Relaxed structures: β-Al0.25In0.25Ga1.5O3/β-Al0.75In0.5Ga0.75O3 on β-Al0.25In0.25Ga1.5O3(001)

Each layer is strained to the substrate's lattice, and an alloy is one ordered cell. In a superlattice, the layers' middles were held while the interfaces relaxed.

Bulk beta-Al0.75In0.5Ga0.75O3, strained in its (001) plane (Al0.75In0.5Ga0.75O3), relaxed in r2SCAN:
{"group": "Pm", "cell": {"a": 5.884, "b": 3.07, "c": 12.38, "beta": 102.72}, "sites": [["Al", "1a", 0.2104, 0, 0.9155], ["Al", "1b", 0.2992, 0.5, 0.1442], ["Al", "1b", 0.7064, 0.5, 0.8537], ["Ga", "1a", 0.7927, 0, 0.0864], ["Ga", "1b", 0.1966, 0.5, 0.4021], ["Ga", "1b", 0.8019, 0.5, 0.5979], ["In", "1a", 0.3319, 0, 0.6663], ["In", "1a", 0.6667, 0, 0.3356], ["O", "1a", 0.1085, 0, 0.1493], ["O", "1a", 0.2543, 0, 0.4867], ["O", "1a", 0.4528, 0, 0.8451], ["O", "1a", 0.5386, 0, 0.156], ["O", "1a", 0.7418, 0, 0.5139], ["O", "1a", 0.903, 0, 0.8527], ["O", "1b", 0.0993, 0.5, 0.6737], ["O", "1b", 0.2498, 0.5, 0.9909], ["O", "1b", 0.4014, 0.5, 0.3083], ["O", "1b", 0.5996, 0.5, 0.693], ["O", "1b", 0.7462, 0.5, 0.0039], ["O", "1b", 0.899, 0.5, 0.3247]]}

A superlattice of the two layers (10 Al, 22 Ga, 8 In and 60 O atoms), relaxed in r2SCAN:
100
Lattice="12.38 0 0 0 3.07 0 5.7636 0 28.5711" pbc="T T T"
O 8.243 1.535 0.531
O 1.785 0 0.664
Ga 11.07 0 1.179
Ga 4.652 1.535 1.154
O 5.654 0 1.367
O 12.046 1.535 1.492
In 7.746 0 1.838
Al 1.49 1.535 1.775
O 3.318 1.535 2.433
O 9.804 0 2.585
O 1.343 0 3.157
O 7.623 1.535 3.346
Ga 3.21 0 3.831
Ga 9.612 1.535 4.001
O 5.156 0 4.127
O 11.511 1.535 4.309
Ga 6.142 1.535 4.456
Ga 12.483 0 4.575
O 2.884 1.535 4.987
O 9.281 0 5.152
O 6.764 1.535 6.149
O 12.885 0 6.379
Ga 3.29 1.535 6.775
Ga 9.753 0 6.937
O 4.266 0 7.057
O 10.739 1.535 7.196
In 6.372 0 7.487
Al 12.56 1.535 7.494
O 1.991 1.535 8.115
O 8.434 0 8.266
O 12.387 0 8.855
O 6.268 1.535 9.017
Ga 14.261 0 9.521
Ga 8.238 1.535 9.692
O 3.81 0 9.828
O 10.155 1.535 9.981
Ga 11.12 0 10.245
Ga 4.798 1.535 10.151
O 13.939 1.535 10.672
O 7.905 0 10.836
O 5.391 1.535 11.861
O 11.503 0 12.039
Ga 14.388 1.535 12.434
Ga 8.367 0 12.629
O 2.956 0 12.807
O 9.352 1.535 12.835
Al 11.159 1.535 13.129
In 5.079 0 13.221
O 13.015 1.535 13.681
O 7.11 0 14.01
O 10.943 0 14.486
O 5.078 1.535 14.775
In 13 0 15.207
Al 6.912 1.535 15.434
O 15.087 0 15.63
O 8.735 1.535 15.631
Ga 9.709 0 15.906
Ga 3.667 1.535 15.959
O 12.525 1.535 16.522
O 6.645 0 16.554
O 10.064 0 17.718
O 4.207 1.535 17.67
Ga 13.082 1.535 18.231
Al 7.036 0 18.312
O 7.919 1.535 18.526
O 14.051 0 18.552
Al 9.753 1.535 18.81
In 16.173 0 18.997
O 11.652 1.535 19.396
O 5.851 0 19.691
O 9.589 0 20.184
O 16.158 1.535 20.534
In 11.646 0 20.919
Al 5.629 1.535 21.147
O 13.756 0 21.35
O 7.437 1.535 21.375
Ga 8.398 0 21.642
Ga 14.719 1.535 21.695
O 5.361 0 22.275
O 11.211 1.535 22.252
O 15.272 1.535 23.402
O 8.767 0 23.454
Al 5.74 0 24.039
Ga 11.783 1.535 23.96
O 12.757 0 24.273
O 6.621 1.535 24.27
Al 8.459 1.535 24.558
In 14.868 0 24.727
O 10.362 1.535 25.145
O 16.944 0 25.423
O 8.292 0 25.925
O 14.868 1.535 26.244
In 10.346 0 26.678
Al 16.742 1.535 26.832
O 12.465 0 27.062
O 6.167 1.535 27.15
Ga 7.14 0 27.421
Ga 13.429 1.535 27.405
O 16.445 0 27.938
O 9.858 1.535 27.998
